Relaxed structures from a DFT study of an adatom of Al on free-standing monolayer 1T-SnSe2

They can include metastable forms and reference structures, such as a clean host or a free molecule. Learned potentials proposed many of the starting structures, and made any amorphous part.

A slab (AlSe72Sn36, charge -2, net moment 1 μB), relaxed in r2SCAN+rVV10:
109
Lattice="22.8928 0 0 -11.4464 19.8258 0 0 0 19" pbc="T T F"
Se 2.137 1.225 7.682
Se 20.754 1.233 7.701
Se 11.454 17.357 7.684
Se 5.766 1.093 7.964
Se 9.537 1.082 7.992
Se 13.353 1.089 7.993
Se 17.13 1.075 7.969
Se -0.015 4.414 7.999
Se 7.639 4.419 7.961
Se 11.452 4.413 7.977
Se 15.24 4.415 7.959
Se 19.08 4.447 7.965
Se 3.834 4.454 7.963
Se -1.905 7.706 8.002
Se 1.906 7.714 8.003
Se 5.712 7.708 7.984
Se 9.544 7.705 7.974
Se 13.348 7.697 7.971
Se 17.18 7.714 7.983
Se -3.818 11.024 8.003
Se 0.005 11.035 8.016
Se 3.8 11.024 8.003
Se 7.624 11.024 7.984
Se 11.437 10.998 7.955
Se 15.276 11.024 7.982
Se -5.723 14.315 8.006
Se -1.899 14.315 8.021
Se 1.893 14.307 8.02
Se 5.718 14.321 8.009
Se 9.504 14.28 7.963
Se 13.381 14.288 7.962
Se -7.643 17.627 7.997
Se -3.811 17.627 8.01
Se -0.01 17.622 8.011
Se 3.82 17.622 8.012
Se 7.617 17.629 8.006
Sn -11.444 19.82 8.406
Sn 3.851 0.013 9.532
Sn 19.039 0.006 9.549
Sn 1.935 3.334 9.541
Sn 5.744 3.32 9.527
Sn 17.15 3.315 9.526
Sn 20.962 3.333 9.547
Sn 11.443 13.188 9.523
Sn 9.526 16.479 9.544
Sn 13.359 16.482 9.538
Sn 7.643 0.002 9.575
Sn 11.444 0 9.583
Sn 15.245 -0.002 9.576
Sn 9.542 3.306 9.561
Sn 13.35 3.304 9.559
Sn -3.821 6.622 9.566
Sn 0.002 6.626 9.595
Sn 3.823 6.625 9.568
Sn 7.634 6.613 9.557
Sn 11.446 6.608 9.552
Sn 15.26 6.61 9.554
Sn -5.724 9.912 9.572
Sn -1.908 9.917 9.588
Sn 1.907 9.918 9.59
Sn 5.722 9.913 9.574
Sn 9.536 9.907 9.554
Sn 13.354 9.906 9.552
Sn -3.816 13.217 9.592
Sn -0.002 13.218 9.602
Sn 3.811 13.215 9.593
Sn 7.62 13.201 9.57
Sn 15.267 13.203 9.568
Sn -5.715 16.516 9.602
Sn -1.909 16.521 9.597
Sn 1.903 16.519 9.597
Sn 5.708 16.511 9.605
Al 22.886 0.003 10.971
Se 3.831 2.195 11.102
Se 7.618 2.206 11.135
Se 15.262 2.203 11.135
Se 19.085 2.199 11.108
Se -1.931 5.512 11.149
Se 1.933 5.522 11.149
Se 5.723 5.505 11.132
Se 9.55 5.523 11.135
Se 13.345 5.513 11.131
Se 17.171 5.509 11.13
Se 7.644 8.804 11.146
Se 11.44 8.795 11.131
Se 15.263 8.803 11.143
Se 9.542 12.115 11.13
Se 13.347 12.122 11.129
Se -7.657 15.393 11.149
Se 11.457 15.405 11.103
Se 11.454 2.207 11.152
Se -3.829 8.795 11.158
Se 0.007 8.811 11.178
Se 3.814 8.796 11.16
Se -5.739 12.115 11.159
Se -1.906 12.125 11.176
Se 1.902 12.118 11.176
Se 5.737 12.122 11.162
Se -3.81 15.415 11.184
Se -0.009 15.411 11.181
Se 3.818 15.412 11.186
Se 7.633 15.389 11.155
Se -1.919 18.736 11.167
Se 1.914 18.743 11.169
Se 5.709 18.742 11.156
Se -5.719 18.759 11.15
Se -0.008 2.349 11.315
Se -9.415 18.652 11.297
Se 9.409 18.659 11.318

A slab (AlSe72Sn36, charge -2, net moment 3 μB), relaxed in r2SCAN+rVV10:
109
Lattice="22.8928 0 0 -11.4464 19.8258 0 0 0 19" pbc="T T F"
Se 2.138 1.238 7.691
Se 20.751 1.238 7.692
Se 11.445 17.358 7.69
Se 5.752 1.1 7.963
Se 9.546 1.106 7.977
Se 13.343 1.106 7.978
Se 17.137 1.1 7.964
Se -0.002 4.401 8
Se 3.826 4.437 7.963
Se 7.643 4.416 7.961
Se 11.445 4.4 7.971
Se 15.246 4.416 7.962
Se 19.063 4.437 7.963
Se -1.9 7.714 7.993
Se 1.896 7.714 7.993
Se 5.727 7.719 7.976
Se 9.53 7.717 7.97
Se 13.359 7.717 7.971
Se 17.161 7.72 7.977
Se -3.812 11.02 7.99
Se -0.002 11.012 7.992
Se 3.809 11.02 7.989
Se 7.626 11.009 7.976
Se 11.445 11.002 7.961
Se 15.263 11.009 7.977
Se -5.719 14.33 7.994
Se -1.914 14.324 7.993
Se 1.91 14.324 7.992
Se 5.716 14.329 7.992
Se 9.518 14.296 7.962
Se 13.371 14.297 7.963
Se -7.638 17.629 8.001
Se -3.822 17.616 7.994
Se -0.002 17.62 7.991
Se 3.817 17.617 7.993
Se 7.635 17.63 8
Sn -0.001 0.003 8.404
Sn 3.854 0.012 9.542
Sn 19.034 0.012 9.542
Sn 1.935 3.337 9.541
Sn 5.746 3.321 9.528
Sn 17.143 3.321 9.528
Sn 20.955 3.338 9.542
Sn 11.445 13.192 9.527
Sn 9.525 16.484 9.54
Sn 13.365 16.485 9.542
Sn 7.65 0.002 9.563
Sn 11.444 0.003 9.566
Sn 15.238 0.002 9.564
Sn 9.543 3.31 9.555
Sn 13.345 3.31 9.556
Sn -3.828 6.63 9.563
Sn -0.002 6.631 9.588
Sn 3.824 6.63 9.563
Sn 7.635 6.616 9.554
Sn 11.444 6.611 9.553
Sn 15.254 6.616 9.555
Sn -5.725 9.916 9.566
Sn -1.909 9.921 9.573
Sn 1.905 9.921 9.573
Sn 5.722 9.916 9.564
Sn 9.536 9.909 9.554
Sn 13.353 9.909 9.554
Sn -7.622 13.202 9.563
Sn -3.812 13.218 9.574
Sn -0.002 13.22 9.575
Sn 3.808 13.217 9.573
Sn 7.618 13.201 9.562
Sn -5.708 16.515 9.591
Sn -1.905 16.521 9.574
Sn 1.901 16.521 9.574
Sn 5.705 16.514 9.587
Al -0.002 0.002 10.963
Se 3.812 2.205 11.101
Se 7.624 2.215 11.131
Se 11.444 2.211 11.141
Se 15.265 2.215 11.132
Se 19.077 2.205 11.102
Se -1.923 5.511 11.145
Se 1.919 5.511 11.144
Se 5.727 5.501 11.13
Se 9.532 5.508 11.135
Se 13.356 5.508 11.136
Se 17.162 5.501 11.131
Se 7.634 8.811 11.139
Se 11.444 8.82 11.134
Se 15.255 8.812 11.141
Se 9.547 12.118 11.13
Se 13.342 12.118 11.131
Se -7.639 15.411 11.146
Se 7.635 15.411 11.143
Se 11.444 15.424 11.101
Se -5.717 18.738 11.146
Se 5.714 18.737 11.145
Se -3.817 8.819 11.152
Se -0.002 8.82 11.162
Se 3.813 8.819 11.151
Se -5.72 12.117 11.152
Se -1.917 12.114 11.157
Se 1.913 12.114 11.157
Se 5.717 12.116 11.151
Se -3.812 15.42 11.163
Se -0.002 15.431 11.158
Se 3.809 15.42 11.161
Se -1.906 18.724 11.152
Se 1.902 18.724 11.152
Se -0.002 2.352 11.308
Se -9.413 18.654 11.31
Se 9.409 18.653 11.308

A slab (AlSe72Sn36, charge +2, net moment 1 μB), relaxed in HSE06:
109
Lattice="22.9362 0 0 -11.4681 19.8634 0 0 0 19" pbc="T T F"
Se 20.799 1.236 7.749
Se 11.468 17.398 7.745
Se 2.137 1.237 7.75
Se 5.761 1.105 7.985
Se 9.563 1.096 8.002
Se 13.374 1.096 8.002
Se 17.176 1.104 7.985
Se 3.835 4.438 7.988
Se 7.662 4.424 7.968
Se 11.469 4.411 7.974
Se 15.274 4.424 7.968
Se 19.102 4.438 7.987
Se -1.897 7.723 8.049
Se 1.898 7.723 8.048
Se 5.729 7.733 8.004
Se 9.554 7.725 7.972
Se 13.383 7.725 7.972
Se 17.208 7.734 8.004
Se -3.813 11.039 8.044
Se 3.813 11.039 8.044
Se 7.634 11.033 7.999
Se 11.468 11.015 7.961
Se 15.303 11.034 7.999
Se 9.543 14.324 7.978
Se 13.394 14.324 7.978
Se -5.728 14.359 8.04
Se 5.728 14.358 8.04
Se -3.83 17.647 8.042
Se 0 17.648 8.041
Se 3.83 17.647 8.041
Se 0.001 4.38 8.062
Se 0 11.037 8.067
Se -1.908 14.344 8.062
Se 1.908 14.344 8.062
Se -7.676 17.677 8.055
Se 7.676 17.676 8.054
Sn 0.001 0.002 8.312
Sn 5.782 3.339 9.526
Sn 9.57 3.317 9.548
Sn 13.367 3.317 9.548
Sn 17.155 3.338 9.525
Sn 7.658 6.63 9.548
Sn 11.469 6.622 9.533
Sn 15.279 6.63 9.548
Sn 9.556 9.918 9.543
Sn 13.381 9.918 9.543
Sn 11.469 13.188 9.517
Sn 3.913 0.01 9.561
Sn 7.683 0 9.581
Sn 11.469 0.001 9.584
Sn 15.254 0 9.581
Sn 19.025 0.01 9.56
Sn 1.964 3.382 9.564
Sn 20.972 3.383 9.563
Sn -3.841 6.654 9.585
Sn 0 6.668 9.637
Sn 3.841 6.653 9.585
Sn -5.734 9.932 9.585
Sn -1.911 9.945 9.626
Sn 1.912 9.945 9.626
Sn 5.734 9.932 9.585
Sn -7.626 13.211 9.576
Sn -3.812 13.236 9.62
Sn 0 13.243 9.639
Sn 3.812 13.236 9.62
Sn 7.627 13.21 9.577
Sn -5.693 16.53 9.627
Sn -1.9 16.547 9.619
Sn 1.9 16.547 9.619
Sn 5.693 16.53 9.627
Sn 9.52 16.47 9.555
Sn 13.415 16.472 9.554
Se 3.8 2.193 11.084
Se 7.637 2.217 11.119
Se 11.468 2.216 11.127
Se 15.3 2.218 11.118
Se 19.137 2.193 11.082
Se 5.74 5.505 11.12
Se 9.56 5.52 11.107
Se 13.377 5.52 11.107
Se 17.197 5.505 11.12
Se 7.655 8.826 11.126
Se 11.469 8.828 11.104
Se 15.282 8.826 11.126
Se 9.572 12.143 11.112
Se 13.365 12.143 11.112
Se 11.469 15.477 11.074
Al 11.465 19.858 11.066
Se -1.924 5.517 11.162
Se 1.925 5.517 11.162
Se -3.832 8.827 11.168
Se 0 8.838 11.202
Se 3.833 8.827 11.168
Se -5.741 12.135 11.163
Se -1.916 12.138 11.198
Se 1.917 12.138 11.198
Se 5.742 12.134 11.163
Se -7.653 15.44 11.152
Se -3.815 15.445 11.194
Se 3.815 15.445 11.194
Se 7.652 15.439 11.153
Se 0 15.455 11.195
Se -5.727 18.769 11.157
Se -1.909 18.768 11.164
Se 1.91 18.768 11.164
Se 5.729 18.769 11.156
Se -0.001 2.336 11.255
Se -9.441 18.692 11.253
Se 9.437 18.69 11.255

A slab (AlSe72Sn36, charge +2, net moment 1 μB), relaxed in HSE06:
109
Lattice="22.9362 0 0 -11.4681 19.8634 0 0 0 19" pbc="T T F"
Se 3.92 4.475 7.4
Se 15.186 4.479 7.389
Se 9.557 14.235 7.396
Se 5.729 1.098 7.526
Se 9.563 1.1 7.526
Se 13.389 1.1 7.536
Se 7.666 4.417 7.489
Se 11.445 4.415 7.487
Se 1.893 7.72 7.55
Se 5.743 7.749 7.498
Se 9.553 7.73 7.483
Se 13.37 7.75 7.488
Se 17.214 7.724 7.537
Se 3.821 11.04 7.542
Se 7.632 11.02 7.497
Se 11.48 11.02 7.488
Se 15.301 11.037 7.527
Se -5.716 14.35 7.543
Se 5.733 14.37 7.547
Se 13.387 14.358 7.524
Se -3.815 17.644 7.543
Se 1.884 1.113 7.608
Se -1.9 7.699 7.592
Se -3.808 11.028 7.555
Se -0.002 11.028 7.565
Se -1.902 14.344 7.559
Se 1.92 14.356 7.563
Se -7.647 17.661 7.555
Se 0.017 17.654 7.553
Se 3.854 17.666 7.59
Se 11.45 17.681 7.606
Se 17.295 1.092 7.689
Se -0.063 4.345 7.688
Se 19.173 4.346 7.689
Se 7.678 17.752 7.686
Se 20.931 1.162 7.951
Sn 2.124 3.416 8.902
Sn 16.984 3.441 8.9
Sn 9.576 16.321 8.899
Sn 5.797 3.312 9.056
Sn 9.555 3.313 9.079
Sn 13.315 3.32 9.056
Sn 7.656 6.63 9.057
Sn 11.453 6.634 9.053
Sn 3.856 6.667 9.066
Sn 15.254 6.678 9.057
Sn -1.91 9.945 9.139
Sn 1.914 9.948 9.117
Sn 5.737 9.934 9.09
Sn 9.558 9.923 9.056
Sn 13.38 9.937 9.079
Sn -5.733 9.952 9.104
Sn -7.624 13.236 9.097
Sn -3.814 13.245 9.121
Sn 0.001 13.246 9.13
Sn 3.814 13.238 9.115
Sn 7.626 13.196 9.063
Sn 11.502 13.192 9.054
Sn -9.514 16.522 9.125
Sn -5.712 16.544 9.116
Sn -1.906 16.549 9.12
Sn 1.904 16.551 9.136
Sn -7.595 19.847 9.126
Sn -3.803 19.854 9.096
Sn -0.013 19.858 9.102
Sn 15.247 0.004 9.153
Sn -3.845 6.664 9.155
Sn 0.016 6.66 9.165
Sn 5.712 16.526 9.163
Sn -11.36 19.804 9.269
Sn -1.907 3.406 9.395
Sn 7.569 19.817 9.395
Se 3.808 2.251 10.613
Se 15.306 2.283 10.626
Se 1.943 5.463 10.631
Se 5.74 5.514 10.613
Se 9.555 5.525 10.627
Se 13.376 5.523 10.605
Se 17.148 5.472 10.626
Se 7.653 8.828 10.633
Se 11.464 8.831 10.628
Se 9.566 12.142 10.611
Se 11.426 15.444 10.61
Se 7.713 15.455 10.627
Se 7.65 2.218 10.654
Se 11.469 2.216 10.654
Se -3.842 8.847 10.703
Se 0.013 8.842 10.711
Se 3.829 8.825 10.665
Se 15.287 8.83 10.656
Se -5.731 12.136 10.678
Se -1.91 12.141 10.698
Se 1.919 12.139 10.69
Se 5.744 12.142 10.664
Se 13.375 12.135 10.654
Se -7.634 15.431 10.682
Se -3.816 15.45 10.688
Se 3.821 15.437 10.709
Se 0.002 15.454 10.696
Se -5.709 18.765 10.682
Se -1.904 18.764 10.676
Se 1.888 18.773 10.7
Se -1.927 5.61 10.806
Se -9.42 18.684 10.768
Se 5.65 18.733 10.805
Se 19.1 2.22 11.146
Se -0.014 2.353 11.177
Se 9.43 18.701 11.175
Al 21.061 1.083 11.611

A slab (AlSe72Sn36, charge +1), relaxed in HSE06:
109
Lattice="22.9362 0 0 -11.4681 19.8634 0 0 0 19" pbc="T T F"
Se 2.158 1.247 7.724
Se 20.78 1.247 7.723
Se 11.469 17.376 7.72
Se 5.76 1.099 7.985
Se 9.562 1.098 8
Se 13.373 1.098 7.998
Se 17.177 1.1 7.98
Se 0 4.4 8.034
Se 3.832 4.44 7.986
Se 7.66 4.423 7.975
Se 11.468 4.412 7.982
Se 15.276 4.424 7.972
Se 19.105 4.441 7.984
Se -1.899 7.728 8.027
Se 1.899 7.728 8.026
Se 5.731 7.733 8.001
Se 9.554 7.725 7.982
Se 13.382 7.725 7.981
Se 17.205 7.734 8.001
Se -3.818 11.038 8.026
Se 0 11.037 8.038
Se 3.817 11.037 8.023
Se 7.636 11.032 7.996
Se 11.469 11.018 7.969
Se 15.3 11.033 7.998
Se -1.91 14.344 8.037
Se 1.908 14.344 8.034
Se 9.54 14.326 7.977
Se 13.398 14.326 7.979
Se -5.724 14.355 8.023
Se 5.725 14.354 8.019
Se -3.826 17.645 8.024
Se 3.825 17.645 8.019
Se -7.658 17.665 8.031
Se -0.001 17.651 8.023
Se 7.658 17.665 8.027
Sn 0.001 0.002 8.401
Sn 3.865 0.01 9.544
Sn 19.072 0.01 9.54
Sn 1.941 3.342 9.544
Sn 5.765 3.329 9.528
Sn 13.372 3.314 9.55
Sn 17.171 3.329 9.523
Sn 20.995 3.343 9.544
Sn 11.468 6.622 9.544
Sn 9.555 9.924 9.548
Sn 13.381 9.924 9.548
Sn 11.468 13.206 9.519
Sn 9.544 16.511 9.536
Sn 13.392 16.511 9.538
Sn 7.666 0 9.571
Sn 11.468 0.001 9.573
Sn 15.271 0 9.566
Sn 9.565 3.314 9.552
Sn -3.833 6.64 9.573
Sn 0 6.65 9.607
Sn 3.833 6.639 9.573
Sn 7.652 6.627 9.552
Sn 15.285 6.627 9.551
Sn -5.734 9.932 9.575
Sn -1.912 9.939 9.597
Sn 1.912 9.939 9.597
Sn 5.734 9.932 9.573
Sn -7.635 13.225 9.568
Sn -3.817 13.239 9.596
Sn 0 13.242 9.604
Sn 3.817 13.239 9.591
Sn 7.635 13.225 9.564
Sn -5.71 16.539 9.603
Sn 5.71 16.539 9.597
Sn -1.906 16.55 9.595
Sn 1.905 16.55 9.591
Al -0.001 -0.001 10.964
Se 3.812 2.202 11.077
Se 7.64 2.22 11.117
Se 11.469 2.213 11.124
Se 15.297 2.219 11.112
Se 19.123 2.201 11.075
Se -1.923 5.51 11.136
Se 1.922 5.509 11.136
Se 5.742 5.507 11.117
Se 9.559 5.519 11.111
Se 13.378 5.519 11.11
Se 17.194 5.506 11.115
Se -3.829 8.826 11.148
Se 3.829 8.827 11.147
Se 7.651 8.827 11.123
Se 11.468 8.828 11.108
Se 15.285 8.826 11.124
Se -5.74 12.136 11.146
Se 5.74 12.137 11.142
Se 9.571 12.139 11.11
Se 13.365 12.139 11.111
Se -7.659 15.443 11.131
Se 7.658 15.443 11.127
Se 11.468 15.462 11.07
Se -5.736 18.773 11.134
Se -1.91 18.766 11.146
Se 1.912 18.766 11.143
Se 5.735 18.773 11.129
Se 0 8.835 11.17
Se -1.914 12.138 11.166
Se 1.915 12.139 11.164
Se -3.818 15.447 11.167
Se 3.819 15.447 11.162
Se 0.001 15.453 11.163
Se 0 2.368 11.28
Se -9.418 18.678 11.278
Se 9.416 18.678 11.276

A slab (AlSe72Sn36, net moment 1 μB), relaxed in HSE06:
109
Lattice="22.9362 0 0 -11.4681 19.8634 0 0 0 19" pbc="T T F"
Se 2.15 1.233 7.706
Se 20.785 1.241 7.727
Se 11.474 17.381 7.708
Se 5.763 1.103 7.978
Se 9.561 1.091 8
Se 13.375 1.097 8.003
Se 17.176 1.082 7.985
Se -0.015 4.409 8.026
Se 3.84 4.449 7.979
Se 7.653 4.429 7.976
Se 11.474 4.416 7.989
Se 15.27 4.423 7.975
Se 19.118 4.443 7.983
Se -1.902 7.72 8.017
Se 1.902 7.728 8.017
Se 5.731 7.726 7.998
Se 9.556 7.724 7.989
Se 13.379 7.716 7.987
Se 17.204 7.73 7.998
Se -3.828 11.042 8.015
Se 0.003 11.044 8.024
Se 3.81 11.042 8.015
Se 7.642 11.037 7.999
Se 11.457 11.02 7.974
Se 15.301 11.037 7.996
Se -5.732 14.346 8.015
Se -1.912 14.345 8.026
Se 1.905 14.337 8.025
Se 9.533 14.312 7.981
Se 13.393 14.321 7.977
Se 5.726 14.352 8.019
Se 3.831 17.65 8.021
Se -7.669 17.668 8.018
Se -3.822 17.653 8.016
Se -0.009 17.657 8.018
Se 7.64 17.667 8.028
Sn -11.464 19.859 8.402
Sn 3.859 0.013 9.531
Sn 19.075 0.004 9.549
Sn 1.941 3.345 9.543
Sn 5.761 3.329 9.525
Sn 17.178 3.323 9.525
Sn 21.002 3.339 9.549
Sn 11.464 13.208 9.525
Sn 9.541 16.509 9.544
Sn 13.385 16.513 9.534
Sn 7.661 0.001 9.567
Sn 11.467 0 9.574
Sn 9.563 3.313 9.556
Sn 13.375 3.311 9.556
Sn -3.831 6.636 9.566
Sn 0.001 6.646 9.598
Sn 3.832 6.64 9.566
Sn 7.65 6.627 9.557
Sn 11.468 6.62 9.551
Sn 15.287 6.623 9.553
Sn -5.736 9.932 9.568
Sn -1.913 9.937 9.586
Sn 1.911 9.938 9.584
Sn 5.733 9.932 9.572
Sn 9.554 9.923 9.556
Sn 13.379 9.924 9.553
Sn -3.822 13.241 9.585
Sn -0.002 13.242 9.591
Sn 3.816 13.238 9.586
Sn 7.633 13.224 9.569
Sn 15.297 13.227 9.563
Sn -5.72 16.543 9.596
Sn 1.905 16.549 9.587
Sn 5.712 16.537 9.601
Sn -1.911 16.551 9.585
Sn 3.804 19.861 9.572
Al 22.929 0.003 10.962
Se 3.829 2.195 11.077
Se 7.632 2.214 11.115
Se 11.476 2.207 11.128
Se 15.292 2.212 11.118
Se 19.133 2.195 11.083
Se -1.923 5.515 11.132
Se 1.927 5.527 11.133
Se 5.738 5.509 11.115
Se 9.561 5.526 11.118
Se 13.379 5.518 11.115
Se 17.199 5.514 11.115
Se -3.835 8.821 11.14
Se 3.82 8.822 11.141
Se 7.656 8.821 11.129
Se 11.463 8.82 11.116
Se 15.295 8.821 11.124
Se -5.741 12.137 11.138
Se 5.737 12.142 11.143
Se 9.566 12.136 11.116
Se 13.368 12.144 11.113
Se -7.672 15.436 11.127
Se 7.645 15.429 11.136
Se 11.481 15.448 11.078
Se -5.737 18.787 11.128
Se -1.915 18.764 11.141
Se 1.911 18.77 11.145
Se 5.73 18.769 11.135
Se 0.008 8.832 11.159
Se -1.915 12.146 11.153
Se 1.91 12.138 11.153
Se -3.815 15.443 11.158
Se -0.009 15.446 11.154
Se 3.822 15.439 11.162
Se -0.008 2.364 11.293
Se -9.423 18.682 11.271
Se 9.416 18.687 11.294

A slab (AlSe72Sn36, charge -1), relaxed in HSE06:
109
Lattice="22.9362 0 0 -11.4681 19.8634 0 0 0 19" pbc="T T F"
Se 2.151 1.221 7.695
Se 20.788 1.237 7.738
Se 11.483 17.385 7.689
Se 5.768 1.106 7.979
Se 9.558 1.08 8
Se 13.376 1.094 8
Se 17.181 1.064 7.987
Se -0.029 4.425 8.033
Se 7.642 4.434 7.977
Se 11.483 4.419 7.987
Se 15.268 4.427 7.975
Se 3.852 4.465 7.984
Se 19.138 4.451 7.992
Se -1.901 7.712 8.032
Se 1.903 7.731 8.032
Se 5.726 7.716 8.005
Se 9.557 7.722 7.989
Se 13.382 7.706 7.988
Se 17.21 7.729 8.006
Se -3.835 11.047 8.027
Se 3.796 11.046 8.024
Se 7.647 11.039 8
Se 11.449 11.02 7.974
Se 15.311 11.04 8.002
Se 0.01 11.051 8.038
Se -5.733 14.335 8.023
Se -1.914 14.344 8.038
Se 1.899 14.324 8.033
Se 5.723 14.346 8.022
Se 9.526 14.293 7.977
Se 13.395 14.312 7.975
Se -7.675 17.672 8.009
Se -3.816 17.658 8.022
Se -0.02 17.657 8.022
Se 3.835 17.65 8.022
Se 7.621 17.673 8.025
Sn -11.458 19.852 8.399
Sn 3.854 0.017 9.525
Sn 1.945 3.35 9.549
Sn 5.758 3.33 9.53
Sn 17.187 3.317 9.529
Sn 11.461 13.208 9.523
Sn 9.538 16.502 9.545
Sn 13.378 16.512 9.522
Sn 7.657 0.002 9.57
Sn 11.466 -0.001 9.574
Sn -1.928 3.339 9.565
Sn 9.562 3.313 9.556
Sn 13.379 3.309 9.553
Sn -3.828 6.634 9.579
Sn 0.005 6.646 9.614
Sn 3.833 6.642 9.58
Sn 7.651 6.626 9.56
Sn 11.469 6.618 9.551
Sn 15.29 6.62 9.556
Sn -1.913 9.937 9.6
Sn 1.911 9.939 9.6
Sn 5.733 9.93 9.579
Sn 9.553 9.921 9.557
Sn 13.379 9.922 9.557
Sn 17.2 9.93 9.579
Sn -3.827 13.243 9.596
Sn -0.005 13.243 9.604
Sn 3.816 13.237 9.594
Sn 7.632 13.22 9.57
Sn 15.293 13.227 9.57
Sn -5.729 16.548 9.603
Sn 1.904 16.548 9.591
Sn 5.715 16.534 9.602
Sn -1.916 16.552 9.594
Sn 3.808 19.859 9.57
Sn 7.613 19.86 9.558
Al 22.924 0.004 10.957
Se 3.848 2.187 11.084
Se 7.626 2.21 11.118
Se 11.486 2.203 11.127
Se 15.284 2.203 11.118
Se 19.145 2.185 11.096
Se -1.923 5.518 11.147
Se 1.934 5.545 11.15
Se 5.741 5.509 11.123
Se 9.566 5.535 11.12
Se 13.379 5.514 11.114
Se 17.199 5.52 11.122
Se 7.669 8.814 11.135
Se 11.455 8.809 11.119
Se 15.3 8.811 11.131
Se -5.747 12.137 11.148
Se 9.564 12.133 11.117
Se 13.365 12.15 11.115
Se -7.691 15.428 11.13
Se 7.632 15.414 11.14
Se 11.495 15.433 11.079
Se -5.742 18.807 11.132
Se -1.916 18.768 11.145
Se 1.912 18.781 11.145
Se 5.726 18.766 11.138
Se -3.845 8.814 11.154
Se 0.016 8.829 11.177
Se 3.816 8.817 11.156
Se 1.909 12.141 11.166
Se -1.917 12.156 11.167
Se 5.741 12.15 11.15
Se -3.811 15.441 11.168
Se -0.017 15.445 11.163
Se 3.83 15.435 11.167
Se -0.015 2.355 11.311
Se -9.429 18.683 11.265
Se 9.416 18.695 11.306

A slab (AlSe72Sn36, charge +2, net moment 1 μB), relaxed in r2SCAN+rVV10:
109
Lattice="22.8928 0 0 -11.4464 19.8258 0 0 0 19" pbc="T T F"
Se 2.136 1.229 7.736
Se 20.76 1.229 7.734
Se 11.446 17.361 7.746
Se 5.751 1.101 7.962
Se 9.545 1.1 7.979
Se 13.348 1.099 7.978
Se 17.142 1.1 7.957
Se 0.001 4.376 8.017
Se 3.832 4.429 7.953
Se 7.651 4.417 7.952
Se 11.446 4.407 7.966
Se 15.243 4.417 7.951
Se 19.062 4.43 7.951
Se -1.899 7.705 7.993
Se 1.899 7.705 7.993
Se 5.727 7.718 7.974
Se 9.54 7.712 7.967
Se 13.353 7.712 7.967
Se 17.167 7.718 7.974
Se -3.816 11.018 7.992
Se 0 11.015 7.996
Se 3.816 11.017 7.992
Se 7.629 11.012 7.981
Se 11.447 10.995 7.96
Se 15.265 11.012 7.982
Se -5.726 14.332 8.008
Se -1.91 14.321 8.002
Se 1.91 14.321 8.002
Se 5.726 14.331 8.006
Se 9.527 14.294 7.968
Se 13.367 14.295 7.969
Se -7.658 17.638 8.036
Se -3.828 17.618 8.007
Se 0 17.622 7.996
Se 3.828 17.617 8.005
Se 7.658 17.636 8.031
Sn 0.002 0.001 8.342
Sn 18.987 0.009 9.549
Sn 5.77 3.332 9.519
Sn 13.342 3.31 9.549
Sn 17.124 3.331 9.515
Sn 1.962 3.38 9.542
Sn 20.932 3.38 9.54
Sn 7.643 6.617 9.548
Sn 11.447 6.609 9.549
Sn 15.251 6.617 9.548
Sn 11.446 13.164 9.531
Sn 3.908 0.01 9.555
Sn 7.669 0 9.57
Sn 11.447 0 9.568
Sn 15.225 0 9.567
Sn 9.552 3.31 9.55
Sn -3.833 6.642 9.559
Sn 3.834 6.642 9.559
Sn 0.001 6.655 9.594
Sn -5.723 9.913 9.566
Sn -1.908 9.926 9.574
Sn 1.909 9.926 9.574
Sn 5.723 9.913 9.565
Sn 9.537 9.899 9.554
Sn 13.356 9.899 9.554
Sn -7.611 13.185 9.574
Sn -3.804 13.211 9.582
Sn 0 13.218 9.581
Sn 3.805 13.211 9.581
Sn 7.612 13.185 9.573
Sn 9.501 16.438 9.558
Sn 13.391 16.437 9.559
Sn -5.684 16.499 9.612
Sn -1.896 16.516 9.583
Sn 1.897 16.516 9.582
Sn 5.684 16.499 9.611
Al -0.002 0.003 11.088
Se 3.796 2.197 11.085
Se 7.621 2.211 11.127
Se 11.447 2.206 11.138
Se 15.273 2.21 11.125
Se 19.097 2.195 11.081
Se -1.917 5.512 11.146
Se 1.919 5.512 11.147
Se 5.722 5.497 11.123
Se 9.537 5.507 11.129
Se 13.357 5.507 11.128
Se 17.172 5.496 11.122
Se -3.815 8.814 11.15
Se 3.816 8.814 11.15
Se 7.631 8.81 11.139
Se 11.447 8.811 11.132
Se 15.262 8.809 11.138
Se 9.547 12.12 11.134
Se 13.345 12.119 11.135
Se 11.446 15.442 11.097
Se 0.001 8.825 11.166
Se -5.719 12.111 11.158
Se -1.905 12.114 11.162
Se 1.907 12.114 11.161
Se 5.719 12.111 11.157
Se -7.632 15.408 11.165
Se -3.801 15.412 11.179
Se 0 15.418 11.165
Se 3.802 15.412 11.178
Se 7.632 15.408 11.164
Se -5.713 18.733 11.162
Se -1.903 18.724 11.157
Se 1.905 18.725 11.156
Se 5.715 18.734 11.158
Se -0.001 2.344 11.254
Se -9.423 18.659 11.266
Se 9.418 18.658 11.265
